Relaxed structures from a DFT study of atomic Si adsorbed on Al/Ir-terminated IrAl(110)

They can include metastable forms and reference structures, such as a clean host or a free molecule. Learned potentials proposed many of the starting structures, and made any amorphous part.

A slab (Al32Ir32Si), relaxed in rev-vdW-DF2 with the first 32 atoms held:
65
Lattice="10.4141 0 0 -3.4714 9.8185 0 0 0 22.5" pbc="T T F"
Ir 0.868 1.227 6
Al 3.471 1.227 6
Ir 6.075 1.227 6
Al 8.678 1.227 6
Al 0 3.682 6
Ir 2.603 3.682 6
Al 5.207 3.682 6
Ir 7.81 3.682 6
Ir -0.868 6.136 6
Al 1.736 6.136 6
Ir 4.339 6.136 6
Al 6.943 6.136 6
Al -1.736 8.591 6
Ir 0.868 8.591 6
Al 3.471 8.591 6
Ir 6.075 8.591 6
Al 0 0 8.126
Ir 2.603 0 8.126
Al 5.207 0 8.126
Ir 7.81 0 8.126
Ir -0.868 2.455 8.126
Al 1.736 2.455 8.126
Ir 4.339 2.455 8.126
Al 6.943 2.455 8.126
Al -1.736 4.909 8.126
Ir 0.868 4.909 8.126
Al 3.471 4.909 8.126
Ir 6.075 4.909 8.126
Ir -2.603 7.364 8.126
Al 0 7.364 8.126
Ir 2.603 7.364 8.126
Al 5.207 7.364 8.126
Ir 6.098 1.204 10.22
Ir 0.845 1.25 10.22
Ir 2.602 3.683 10.197
Ir 7.84 3.667 10.22
Ir -0.866 6.135 10.198
Ir 4.338 6.138 10.197
Ir 0.87 8.59 10.198
Ir 6.045 8.605 10.22
Al 3.472 1.227 10.264
Al 8.679 1.227 10.303
Al 0.017 3.704 10.254
Al 5.204 3.684 10.272
Al 1.736 6.136 10.28
Al 6.943 6.136 10.264
Al -1.732 8.588 10.273
Al 3.456 8.568 10.254
Ir 2.626 0.006 12.273
Ir 4.317 2.448 12.272
Ir 0.858 4.895 12.285
Ir 6.073 4.932 12.272
Ir 7.812 7.34 12.273
Ir 2.614 7.378 12.284
Ir -0.866 2.455 12.397
Al 6.856 2.516 12.425
Al -3.384 9.757 12.422
Ir 4.339 9.817 12.397
Al 5.193 0.002 12.546
Al 1.751 2.453 12.545
Al 3.471 4.909 12.521
Al 8.672 4.922 12.546
Al 5.213 7.35 12.545
Al 0 7.364 12.521
Si 8.688 1.221 14.178

A slab (Al32Ir32Si), relaxed in rev-vdW-DF2 with the first 32 atoms held:
65
Lattice="10.4141 0 0 -3.4714 9.8185 0 0 0 22.5" pbc="T T F"
Ir 0.868 1.227 6
Al 3.471 1.227 6
Ir 6.075 1.227 6
Al 8.678 1.227 6
Al 0 3.682 6
Ir 2.603 3.682 6
Al 5.207 3.682 6
Ir 7.81 3.682 6
Ir -0.868 6.136 6
Al 1.736 6.136 6
Ir 4.339 6.136 6
Al 6.943 6.136 6
Al -1.736 8.591 6
Ir 0.868 8.591 6
Al 3.471 8.591 6
Ir 6.075 8.591 6
Al 0 0 8.126
Ir 2.603 0 8.126
Al 5.207 0 8.126
Ir 7.81 0 8.126
Ir -0.868 2.455 8.126
Al 1.736 2.455 8.126
Ir 4.339 2.455 8.126
Al 6.943 2.455 8.126
Al -1.736 4.909 8.126
Ir 0.868 4.909 8.126
Al 3.471 4.909 8.126
Ir 6.075 4.909 8.126
Ir -2.603 7.364 8.126
Al 0 7.364 8.126
Ir 2.603 7.364 8.126
Al 5.207 7.364 8.126
Ir 0.868 1.224 10.197
Ir 6.044 1.239 10.218
Ir 2.625 3.658 10.219
Ir 7.788 3.703 10.219
Ir -0.873 6.136 10.198
Ir 4.366 6.122 10.219
Ir 0.864 8.591 10.197
Ir 6.075 8.587 10.198
Al 3.454 1.203 10.254
Al 8.681 1.222 10.274
Al 0 3.68 10.265
Al 5.206 3.68 10.304
Al 1.73 6.138 10.274
Al 6.956 6.155 10.257
Al -1.738 8.588 10.28
Al 3.469 8.591 10.264
Ir 2.611 0.011 12.284
Ir -0.847 2.462 12.274
Ir 0.843 4.899 12.274
Ir 7.798 7.347 12.287
Ir 2.602 7.387 12.274
Ir 4.337 9.793 12.274
Ir 4.334 2.448 12.395
Al 7.026 2.392 12.422
Ir 6.071 4.904 12.401
Al 3.383 4.968 12.423
Al 10.411 0 12.518
Al 1.72 2.455 12.549
Al -1.726 4.909 12.548
Al 0 7.362 12.518
Al 5.202 7.374 12.548
Al 1.74 9.804 12.549
Si 5.2 3.671 14.181
